Relaxed point defects in La3InO6 (Cmc21)

Each is one defect in a periodic cell, named by the atoms that it adds and removes. Nearby atoms may have rearranged, and its site needn't be the most stable one. Unless it was free, the lattice is the bulk crystal's, which may come from another functional.

N in place of one O atom (In6La18NO35, charge +1), loosely relaxed in r2SCAN:
60
Lattice="-4.733 5.9517 -5.8426 -4.733 -5.9517 -5.8426 -9.4661 0 5.8426" pbc="T T T"
O -11.026 0.144 -10.065
La -9.474 -1.211 -8.75
O -14.212 -0.231 -7.882
O -6.239 -3.103 -7.173
O -7.956 2.757 -7.235
O -10.977 -0.157 -7.107
O -7.951 -0.178 -7.118
La -4.748 -4.697 -5.775
La -9.451 1.2 -5.795
In -9.447 -3.608 -5.575
La -16.079 -1.291 -5.559
La -7.473 4.553 -5.636
La -12.339 -1.292 -5.548
La -6.563 -1.258 -5.528
In -4.68 2.143 -5.402
In -14.252 2.194 -5.408
O -14.215 0.288 -4.592
O -9.459 3.415 -4.575
O -14.18 -2.605 -4.462
O -10.955 -2.908 -4.367
O -4.749 -2.591 -4.413
O -4.697 0.32 -4.389
O -7.977 -2.908 -4.339
O -12.722 3.073 -4.289
O -6.196 3.087 -4.325
O -10.99 0.117 -4.192
O -7.964 0.129 -4.199
O -17.424 0.15 -4.212
La -9.482 -1.232 -2.861
La -11.398 -4.617 -2.591
La -7.553 -4.644 -2.608
La -16.057 1.251 -2.623
La -12.356 1.259 -2.615
La -6.602 1.306 -2.632
La -2.827 1.311 -2.627
In -9.475 3.714 -2.559
In -14.22 -2.178 -2.47
In -4.711 -2.141 -2.425
O -4.733 2.693 -1.703
O -9.458 -3.327 -1.556
O -14.209 -0.332 -1.515
N -4.722 -0.143 -1.535
O -14.203 2.596 -1.545
O -6.224 -3.167 -1.379
O -10.971 2.832 -1.405
O -7.978 2.865 -1.38
O -12.707 -3.101 -1.349
O -10.99 -0.152 -1.276
O -8.016 -0.156 -1.299
O -1.44 -0.154 -1.3
O -4.729 0.17 -0.052
La -9.469 1.237 0.056
La -6.711 -1.387 0.23
La -12.332 -1.267 0.335
O -12.648 3.133 1.506
O -10.992 -2.829 1.571
O -7.907 0.139 1.634
O -10.938 0.156 1.64
La -9.435 -1.235 2.971
O -7.951 -0.123 4.575

N in place of one O atom (In6La18NO35, charge +3, atomic moments summing to 1.5 μB), loosely relaxed in r2SCAN:
60
Lattice="-4.733 5.9517 -5.8426 -4.733 -5.9517 -5.8426 -9.4661 0 5.8426" pbc="T T T"
O -10.925 0.228 -9.971
La -9.387 -1.18 -8.748
O -8.011 3.248 -7.528
O -14.246 -0.446 -7.428
O -6.34 -2.968 -7.281
O -7.993 0.11 -7.225
O -11.008 -0.365 -7.125
La -4.757 -4.617 -5.8
La -9.627 1.18 -5.78
La -6.579 -1.041 -5.747
La -16.059 -1.194 -5.628
La -12.334 -1.388 -5.53
In -4.651 2.261 -5.453
In -9.286 -3.685 -5.39
In -14.155 2.255 -5.44
La -7.487 4.793 -5.418
O -4.9 -2.466 -4.593
O -14.212 -2.585 -4.478
O -14.261 0.404 -4.463
O -9.386 3.337 -4.498
O -4.811 0.465 -4.396
O -10.825 -2.796 -4.31
O -17.428 0.204 -4.283
O -8.052 0.202 -4.301
O -12.661 3.127 -4.26
O -6.149 3.25 -4.347
O -7.784 -2.777 -4.16
O -11.046 0.108 -4.196
In -6.012 -2.179 -2.888
La -9.477 -1.25 -2.903
La -16.005 1.317 -2.819
La -6.681 1.457 -2.832
La -11.397 -4.604 -2.663
La -2.819 1.383 -2.68
La -12.378 1.231 -2.614
La -7.744 -4.923 -2.525
In -14.217 -2.131 -2.496
In -9.562 3.634 -2.48
N -3.895 -1.659 -1.996
O -7.055 -0.683 -1.812
O -9.5 -3.398 -1.605
O -4.748 2.419 -1.574
O -14.303 2.637 -1.595
O -14.211 -0.281 -1.536
O -12.719 -3.073 -1.403
O -8.093 2.642 -1.357
O -11.096 2.803 -1.358
O -6.336 -3.395 -1.271
O -10.869 -0.172 -1.254
O -1.519 -0.044 -1.24
La -9.61 1.307 0.137
La -6.538 -1.355 0.402
La -12.374 -1.275 0.362
O -4.612 0.335 1.219
O -10.956 -2.775 1.494
O -7.955 0.164 1.482
O -12.628 3.179 1.51
O -10.989 0.175 1.659
La -9.47 -1.203 2.98
O -7.983 -0.084 4.483

N in place of one O atom (In6La18NO35, atomic moments summing to 0.7 μB), loosely relaxed in r2SCAN:
60
Lattice="-4.733 5.9517 -5.8426 -4.733 -5.9517 -5.8426 -9.4661 0 5.8426" pbc="T T T"
O -10.964 0.155 -10.094
La -9.458 -1.23 -8.76
O -14.206 -0.361 -7.411
O -6.217 -3.113 -7.244
O -10.979 -0.16 -7.172
O -7.951 -0.166 -7.164
O -7.955 2.792 -7.249
La -9.469 1.222 -5.842
La -16.039 -1.264 -5.594
La -12.338 -1.28 -5.598
La -6.597 -1.283 -5.57
La -7.573 4.661 -5.594
In -9.47 -3.777 -5.489
In -14.207 2.191 -5.446
In -4.714 2.182 -5.432
O -14.194 -2.594 -4.511
O -4.733 -2.613 -4.514
O -14.199 0.357 -4.463
O -9.466 3.352 -4.545
O -10.975 -2.839 -4.365
O -7.969 -2.84 -4.358
O -4.727 0.364 -4.392
O -6.229 3.14 -4.36
O -12.693 3.117 -4.337
O -10.983 0.146 -4.242
O -7.97 0.149 -4.242
O -17.41 0.158 -4.247
La -9.476 -1.243 -2.927
La -11.317 -4.684 -2.685
La -7.61 -4.683 -2.683
La -16.051 1.267 -2.654
La -12.345 1.259 -2.659
La -6.634 1.32 -2.679
La -2.823 1.324 -2.665
In -14.173 -2.183 -2.514
In -4.733 -2.2 -2.513
In -9.488 3.757 -2.547
O -9.463 -3.364 -1.604
N -4.733 -0.268 -1.597
O -14.198 2.586 -1.588
O -4.734 2.644 -1.63
O -14.185 -0.36 -1.507
O -6.253 -3.162 -1.417
O -12.665 -3.129 -1.416
O -10.982 2.815 -1.425
O -7.982 2.834 -1.423
O -10.982 -0.165 -1.32
O -7.986 -0.154 -1.325
O -1.476 -0.155 -1.319
La -14.18 -4.721 0.003
La -9.479 1.23 0.003
La -6.633 -1.299 0.247
La -12.336 -1.277 0.274
O -4.738 0.324 1.304
O -10.971 -2.822 1.514
O -12.67 3.14 1.487
O -7.962 0.144 1.595
O -10.965 0.157 1.601
La -9.459 -1.236 2.934
O -7.939 -0.154 4.513

N in place of one O atom (In6La18NO35, charge +2, atomic moments summing to 0.7 μB), loosely relaxed in r2SCAN:
60
Lattice="-4.733 5.9517 -5.8426 -4.733 -5.9517 -5.8426 -9.4661 0 5.8426" pbc="T T T"
O -11.041 0.127 -10.055
La -9.459 -1.197 -8.744
O -14.234 -0.217 -7.865
O -6.226 -3.085 -7.183
O -7.949 2.765 -7.226
O -10.975 -0.151 -7.095
O -7.952 -0.176 -7.108
La -4.767 -4.7 -5.775
La -9.456 1.191 -5.778
In -9.438 -3.518 -5.591
La -16.085 -1.281 -5.563
La -7.423 4.487 -5.586
La -12.35 -1.278 -5.531
La -6.541 -1.237 -5.529
In -4.644 2.118 -5.407
In -14.292 2.171 -5.399
O -14.241 0.273 -4.576
O -9.457 3.442 -4.565
O -14.175 -2.612 -4.457
O -10.953 -2.909 -4.368
O -4.746 -2.593 -4.434
O -4.677 0.313 -4.371
O -7.959 -2.906 -4.34
O -12.761 3.037 -4.264
O -6.158 3.066 -4.317
O -10.985 0.114 -4.181
O -7.959 0.145 -4.197
O -17.432 0.165 -4.205
La -9.464 -1.231 -2.843
La -6.631 1.355 -2.655
La -2.773 1.377 -2.677
La -7.571 -4.655 -2.594
La -11.413 -4.613 -2.59
La -16.042 1.24 -2.617
La -12.345 1.252 -2.593
In -14.195 -2.159 -2.47
In -9.493 3.731 -2.543
In -4.7 -2.223 -2.448
O -4.719 2.671 -1.723
O -9.451 -3.321 -1.537
O -14.188 -0.319 -1.502
N -4.711 -0.139 -1.513
O -14.212 2.603 -1.532
O -6.223 -3.152 -1.383
O -10.972 2.832 -1.392
O -7.975 2.88 -1.395
O -12.701 -3.097 -1.338
O -10.946 -0.152 -1.268
O -7.93 -0.169 -1.296
O -1.525 -0.158 -1.301
O -4.731 0.169 -0.176
La -9.434 1.238 0.06
La -6.772 -1.468 0.296
La -12.313 -1.267 0.328
O -12.639 3.143 1.505
O -11.006 -2.827 1.591
O -7.904 0.106 1.645
O -10.919 0.173 1.634
La -9.461 -1.238 2.994
O -7.987 -0.114 4.583

N in place of one O atom (In16La48NO95, charge -1), relaxed in r2SCAN:
160
Lattice="9.4661 0 11.6851 -9.4661 0 11.6851 9.4661 -11.9035 0" pbc="T T T"
O 6.24 -8.762 1.506
O 1.512 -2.814 1.508
La 4.736 -7.176 2.928
La -0.002 -1.232 2.924
La 6.612 -10.611 3.178
La 1.852 -4.683 3.179
O 4.733 -9.311 4.24
O -0.002 -3.363 4.238
O 7.959 -9.107 4.435
O 3.217 -3.14 4.427
O 3.208 -6.116 4.523
O 6.201 -6.111 4.525
O -1.51 -0.17 4.515
O 1.506 -0.17 4.515
La 9.464 -10.653 5.825
La 4.727 -4.725 5.849
La 1.851 -7.226 6.102
La 7.621 -7.208 6.077
La -2.887 -1.262 6.093
La 2.883 -1.262 6.094
In 4.734 -9.691 6.243
In -0.001 -3.735 6.242
O 4.725 -11.532 7.216
O 14.202 -11.532 7.216
O 9.464 -8.549 7.167
O -0.002 -5.576 7.212
O 4.733 -2.59 7.16
O 3.213 -8.771 7.349
O -1.518 -2.812 7.345
O 1.515 -2.813 7.346
O 7.967 -2.843 7.329
O 7.951 -11.74 7.435
O 10.977 -11.741 7.435
O 6.233 -8.771 7.365
O 12.696 -8.77 7.366
O 3.216 -5.796 7.447
O 6.231 -5.784 7.449
O 9.465 -5.572 7.365
La 4.733 -7.185 8.768
La -0.002 -1.224 8.755
La 2.873 -10.643 9.018
La 6.588 -10.629 9.013
La 12.34 -10.63 9.013
La -1.854 -4.688 9.023
La 1.852 -4.688 9.026
La 7.611 -4.688 9.019
In -0.002 -8.175 9.166
In 9.464 -8.149 9.163
In -4.733 -2.217 9.163
In 4.731 -2.217 9.163
O 4.728 -9.318 10.08
O 14.201 -9.318 10.079
O -0.001 -6.33 10.12
O -0.002 -3.355 10.065
O 9.464 -3.362 10.089
O -4.735 -0.377 10.135
O 4.732 -0.377 10.135
O 9.465 -6.341 10.196
O 1.511 -9.097 10.276
O 7.952 -9.088 10.271
O 10.976 -9.088 10.271
O -3.22 -3.142 10.271
O 3.218 -3.142 10.272
O 6.24 -3.138 10.276
O -3.217 -6.117 10.368
O 3.216 -6.117 10.369
O 6.233 -6.12 10.371
O 12.698 -6.121 10.371
O -7.959 -0.168 10.36
O -1.508 -0.162 10.358
O 1.505 -0.163 10.358
O 7.956 -0.168 10.36
La -0.002 -10.669 11.697
La 9.464 -10.668 11.68
La -4.721 -4.728 11.694
La 4.721 -4.727 11.694
La 7.61 -7.219 11.944
La 11.321 -7.22 11.943
La -6.588 -1.269 11.941
La -2.878 -1.264 11.941
La 2.876 -1.264 11.941
La 6.586 -1.269 11.941
La -1.84 -7.22 11.962
La 1.839 -7.22 11.961
In 4.733 -9.688 12.084
In 14.197 -9.688 12.083
In -0.001 -3.716 12.075
In 9.464 -3.741 12.089
O -0.001 -8.553 13.042
O 9.465 -8.541 13.003
O -0.002 -5.568 13.005
O -4.733 -2.59 13.001
O 4.731 -2.59 13.002
O 4.731 -11.528 13.053
O 14.198 -11.528 13.053
O 9.464 -5.573 13.079
O 3.223 -8.762 13.192
O 6.245 -8.763 13.194
O 12.685 -8.763 13.193
O -1.511 -2.794 13.185
O 1.509 -2.795 13.185
O 7.951 -2.814 13.194
O 1.506 -11.746 13.281
O 7.948 -11.724 13.277
O 10.98 -11.725 13.277
O 17.422 -11.746 13.281
O -3.22 -5.796 13.288
O 3.218 -5.795 13.289
O 6.239 -5.785 13.288
O 12.691 -5.784 13.288
La 4.726 -7.175 14.614
La -0.002 -1.22 14.603
La 2.851 -10.612 14.864
La 6.574 -10.635 14.864
La 12.354 -10.636 14.864
La -1.828 -4.694 14.888
La 1.824 -4.694 14.888
La 7.612 -4.684 14.866
In 9.465 -8.169 15.007
In -4.731 -2.219 15.006
In 4.727 -2.219 15.007
In -0.001 -8.022 15.053
O 4.729 -9.312 15.925
O -0.002 -3.255 15.938
O 9.465 -6.332 15.985
O -4.736 -0.379 15.978
O 4.731 -0.378 15.978
O 1.503 -9.108 16.12
O 7.951 -9.091 16.114
O 10.978 -9.091 16.115
N -0.002 -6.19 16.086
O -3.229 -3.143 16.126
O 3.225 -3.142 16.127
O 6.246 -3.14 16.112
O 3.26 -6.111 16.212
O 6.254 -6.115 16.209
O -1.515 -0.149 16.203
O 1.511 -0.149 16.203
La 9.464 -10.679 17.53
La 4.734 -4.725 17.535
La 1.841 -7.209 17.765
La 7.613 -7.224 17.786
La -2.86 -1.296 17.775
La 2.855 -1.295 17.777
In 4.729 -9.691 17.929
In -0.001 -3.835 17.897
O 9.464 -8.552 18.847
O 4.73 -2.589 18.845
O 6.251 -8.772 19.034
O 1.497 -2.844 19.015
O 7.959 -11.757 19.127
O 10.969 -11.757 19.127
O 3.231 -5.784 19.135
O 6.247 -5.797 19.131
La -0.002 -1.252 20.441
La 4.73 -7.185 20.453
La 6.589 -10.643 20.703
La 1.852 -4.687 20.706
O 7.952 -9.097 21.961
O 3.223 -3.138 21.962
